Relaxed structures from a DFT study of the aqueous equilibrium [In(H2O)6]³⁺ + C3H5O3⁻ ⇌ [In(C3H5O3)(H2O)4]²⁺ + 2 H2O; ligand, in any protonation state: L-lactate

They can include metastable forms and fragments. Learned potentials proposed many of the starting structures.

A dissolved species (3 C, 15 H, 1 In and 8 O atoms, charge +2, singlet), relaxed in B3LYP-D4 in a continuum of water:
27
pbc="F F F"
In 0.5 -0.788 0.697
O 0.106 3.256 -2.065
C -0.862 2.682 -1.206
C -2.176 2.367 -1.927
C -0.335 1.432 -0.513
O -0.949 0.97 0.497
O 0.69 0.826 -0.938
H -1.046 3.423 -0.414
H -2.011 1.617 -2.717
H -2.567 3.287 -2.385
H -2.924 1.979 -1.221
O -0.94 -1.046 2.421
O 1.212 -2.645 1.798
O 1.814 0.39 2.021
O -0.797 -2.041 -0.589
O 2.307 -1.414 -0.511
H 0.285 2.647 -2.8
H -1.069 -1.954 2.742
H -1.827 -0.68 2.262
H 2.172 -2.67 1.952
H 0.997 -3.477 1.342
H 1.658 0.256 2.973
H 2.767 0.246 1.88
H -0.327 -2.655 -1.18
H -1.459 -2.574 -0.114
H 2.465 -2.371 -0.589
H 2.317 -1.062 -1.418

A dissolved species (3 C, 13 H, 1 In and 7 O atoms, charge +2, singlet), relaxed in B3LYP-D4 in a continuum of water:
24
pbc="F F F"
In -0.825 -0.056 0.616
O 0.332 -0.336 -1.258
C 1.725 -0.688 -1.074
C 2.634 0.511 -1.309
C 1.897 -1.252 0.345
O 0.948 -1.054 1.204
O 2.941 -1.846 0.615
H 1.957 -1.5 -1.78
H 2.472 0.904 -2.324
H 3.685 0.202 -1.22
H 2.431 1.307 -0.577
O -1.744 0.086 2.601
O -1.904 -1.961 0.274
O -2.496 0.962 -0.38
O 0.013 1.958 1.012
H 0.212 0.275 -2.005
H -1.604 -0.688 3.176
H -2.705 0.25 2.598
H -1.764 -2.345 -0.61
H -2.868 -1.934 0.409
H -2.959 0.427 -1.049
H -2.263 1.803 -0.813
H -0.633 2.635 1.279
H 0.516 2.339 0.271

A dissolved species (3 C, 17 H, 1 In and 9 O atoms, charge +2, singlet), relaxed in B3LYP-D4 in a continuum of water:
30
pbc="F F F"
In -0.527 0.953 0.697
O 1.475 -2.47 -0.347
C 1.568 -1.896 -1.656
C 1.08 -2.851 -2.739
C 0.806 -0.564 -1.694
O -0.219 -0.491 -0.924
O 1.207 0.363 -2.422
H 2.631 -1.662 -1.807
H 1.182 -2.387 -3.731
H 0.019 -3.106 -2.579
H 1.676 -3.776 -2.721
O 0.056 2.32 -1.034
O 1.138 -0.373 1.429
O -1.003 0.829 2.937
O -2.399 -0.31 0.605
O 0.77 2.558 1.628
O -2.143 2.533 0.739
H -2.837 -0.498 1.453
H 0.47 1.737 -1.732
H 1.373 2.974 0.989
H 1.148 -0.617 2.369
H -2.926 2.304 1.27
H -1.259 -0.058 3.243
H 0.631 -2.943 -0.265
H 1.325 2.256 2.367
H -1.836 3.393 1.076
H 1.27 -1.203 0.899
H -0.718 2.735 -1.449
H -1.725 1.419 3.214
H -2.232 -1.171 0.184

A dissolved species (3 C, 15 H, 1 In and 8 O atoms, charge +2, singlet), relaxed in B3LYP-D4 in a continuum of water:
27
pbc="F F F"
In -0.809 -0.595 0.588
O 3.003 0.271 -2.393
C 2.674 0.912 -1.174
C 2.525 2.428 -1.326
C 1.416 0.325 -0.548
O 1.153 0.565 0.67
O 0.607 -0.372 -1.224
H 3.5 0.691 -0.48
H 2.33 2.9 -0.352
H 1.693 2.665 -2.008
H 3.456 2.843 -1.74
O -2.727 -1.315 1.571
O -0.779 0.281 2.668
O 0.237 -2.377 1.378
O -1.941 1.154 -0.165
O -1.651 -1.996 -0.976
H 2.319 0.469 -3.053
H -3.531 -1.122 1.058
H -2.745 -2.274 1.735
H -0.279 1.111 2.748
H -1.65 0.444 3.068
H -0.157 -3.229 1.119
H 0.328 -2.403 2.347
H -2.358 1.019 -1.034
H -2.646 1.475 0.425
H -2.619 -2.07 -1.022
H -1.348 -1.799 -1.879

A dissolved species (3 C, 17 H, 1 In and 9 O atoms, charge +2, singlet), relaxed in B3LYP-D4 in a continuum of water:
30
pbc="F F F"
In -0.582 0.906 0.725
O 1.437 -2.506 -0.384
C 1.635 -1.826 -1.626
C 1.304 -2.706 -2.827
C 0.833 -0.517 -1.648
O -0.213 -0.494 -0.903
O 1.226 0.44 -2.341
H 2.698 -1.543 -1.648
H 1.49 -2.16 -3.763
H 0.245 -3.009 -2.801
H 1.934 -3.608 -2.815
O -0.18 2.313 -1.065
O 0.886 -0.604 1.581
O -0.962 0.97 2.993
O -2.411 -0.391 0.739
O 0.964 2.355 1.445
O -2.229 2.462 0.781
H -2.969 -0.341 1.535
H 0.341 1.759 -1.714
H 1.417 2.824 0.723
H 0.667 -0.988 2.446
H -2.841 2.382 1.533
H -1.539 0.264 3.33
H 0.6 -2.998 -0.42
H 1.662 1.961 1.996
H -1.908 3.381 0.798
H 1.079 -1.357 0.964
H -0.997 2.563 -1.529
H -1.356 1.801 3.305
H -2.234 -1.335 0.589

A dissolved species (3 C, 17 H, 1 In and 9 O atoms, charge +2, singlet), relaxed in B3LYP-D4 in a continuum of water:
30
pbc="F F F"
In -0.53 0.95 0.696
O 1.45 -2.481 -0.347
C 1.559 -1.901 -1.652
C 1.083 -2.849 -2.746
C 0.8 -0.567 -1.693
O -0.228 -0.491 -0.927
O 1.208 0.36 -2.418
H 2.625 -1.667 -1.789
H 1.199 -2.38 -3.734
H 0.02 -3.102 -2.6
H 1.677 -3.775 -2.724
O 0.053 2.319 -1.037
O 1.127 -0.385 1.429
O -0.996 0.838 2.941
O -2.4 -0.312 0.623
O 0.783 2.548 1.618
O -2.146 2.53 0.733
H -2.846 -0.474 1.472
H 0.472 1.733 -1.732
H 1.386 2.958 0.976
H 1.133 -0.628 2.369
H -2.883 2.349 1.342
H -1.258 -0.046 3.25
H 0.599 -2.942 -0.273
H 1.339 2.24 2.354
H -1.814 3.412 0.972
H 1.255 -1.216 0.899
H -0.72 2.73 -1.458
H -1.707 1.436 3.23
H -2.239 -1.186 0.226

A dissolved species with 12 outer waters (3 C, 39 H, 1 In and 20 O atoms, charge +2, singlet), relaxed in B3LYP-D4 in a continuum of water:
63
pbc="F F F"
In -0.209 0.262 0.726
O 3.08 1.651 -2.488
C 3.246 2.341 -1.26
C 3.189 3.857 -1.456
C 2.249 1.889 -0.179
O 2.351 2.388 0.96
O 1.375 1.02 -0.528
H 4.242 2.059 -0.881
H 3.401 4.381 -0.514
H 2.193 4.163 -1.813
H 3.94 4.16 -2.201
O -1.896 -0.36 1.988
O 0.443 1.379 2.524
O 1.086 -1.388 1.338
O -1.316 2.063 0.162
O -1.141 -0.855 -0.931
H 2.236 1.925 -2.923
H -2.703 -0.567 1.457
H -1.812 -1.034 2.71
H 1.17 1.939 2.138
H -0.301 1.972 2.823
H 1.542 -1.801 0.541
H 0.582 -2.157 1.733
H -1.252 2.49 -0.741
H -2.246 2.153 0.494
H -1.044 -1.844 -0.793
H -0.731 -0.675 -1.826
O 2.031 -2.694 -0.746
H 2.26 -2.099 -1.499
H 1.149 -3.064 -0.951
O 2.639 -0.995 -2.804
H 3.229 -1.31 -3.505
H 2.902 -0.054 -2.62
O -1.132 3.361 -2.126
H -1.976 3.393 -2.601
H -0.493 2.945 -2.758
O -0.28 -3.526 2.144
H 0.265 -4.263 2.514
H -0.878 -3.217 2.86
O -0.731 -3.441 -0.532
H -1.366 -4.09 -0.87
H -0.678 -3.581 0.447
O -3.759 2.084 1.281
H -4.018 1.225 0.882
H -4.415 2.731 0.976
O 0.023 -0.487 -3.305
H 0.964 -0.79 -3.205
H -0.361 -1.03 -4.011
O 0.671 2.121 -3.727
H 0.364 1.18 -3.712
H 0.702 2.38 -4.66
O -1.819 -2.185 3.989
H -2.701 -2.454 4.292
H -1.343 -1.912 4.79
O 1.259 -5.569 3.13
H 1.151 -6.39 2.624
H 2.207 -5.37 3.068
O -1.737 2.8 3.26
H -2.018 2.599 4.166
H -2.482 2.512 2.694
O -3.797 -0.461 0.089
H -4.443 -1.161 -0.093
H -3.06 -0.598 -0.542

A dissolved species with 12 outer waters (3 C, 37 H, 1 In and 19 O atoms, charge +2, singlet), relaxed in B3LYP-D4 in a continuum of water:
60
pbc="F F F"
In 0.515 -0.417 0.395
O 1.907 -0.683 -1.298
C 3.14 -1.371 -1.055
C 4.298 -0.635 -1.716
C 3.337 -1.527 0.462
O 2.368 -1.163 1.237
O 4.399 -1.997 0.878
H 3.056 -2.394 -1.461
H 4.1 -0.529 -2.793
H 5.233 -1.198 -1.589
H 4.424 0.366 -1.274
O -0.431 -0.455 2.324
O -0.352 -2.406 -0.006
O -1.04 0.387 -0.98
O 1.232 1.636 0.631
H 1.564 -0.809 -2.231
H -0.129 0.275 2.953
H -1.434 -0.433 2.318
H -0.741 -2.394 -0.922
H -1.128 -2.625 0.593
H -1.412 -0.372 -1.507
H -0.645 0.997 -1.672
H 0.569 2.274 1.015
H 1.617 2.042 -0.188
O -1.447 -1.847 -2.391
H -0.749 -1.644 -3.051
H -2.201 -2.276 -2.864
O -0.616 3.133 1.825
H -1.458 2.781 1.441
H -0.637 4.093 1.697
O -3.577 -3.069 -3.591
H -4.136 -2.479 -4.121
H -3.317 -3.774 -4.206
O -2.467 -2.946 1.505
H -2.831 -2.06 1.741
H -3.158 -3.379 0.979
O 2.314 2.668 -1.634
H 3.123 2.192 -1.884
H 2.56 3.607 -1.62
O -2.737 1.832 0.664
H -2.225 1.352 -0.027
H -3.438 2.31 0.196
O -3.072 -0.38 2.255
H -3.148 0.436 1.708
H -3.433 -0.165 3.15
O 2.976 0.58 3.375
H 2.82 -0.057 2.643
H 3.611 1.218 3.016
O 0.09 1.782 -2.936
H -0.398 2.473 -3.408
H 0.901 2.209 -2.568
O 0.418 1.479 3.874
H 1.378 1.314 3.71
H 0.158 2.215 3.283
O -3.988 0.101 4.792
H -4.877 0.487 4.844
H -3.423 0.728 5.271
O 0.76 -0.768 -3.662
H 0.516 0.189 -3.642
H 1.263 -0.91 -4.478
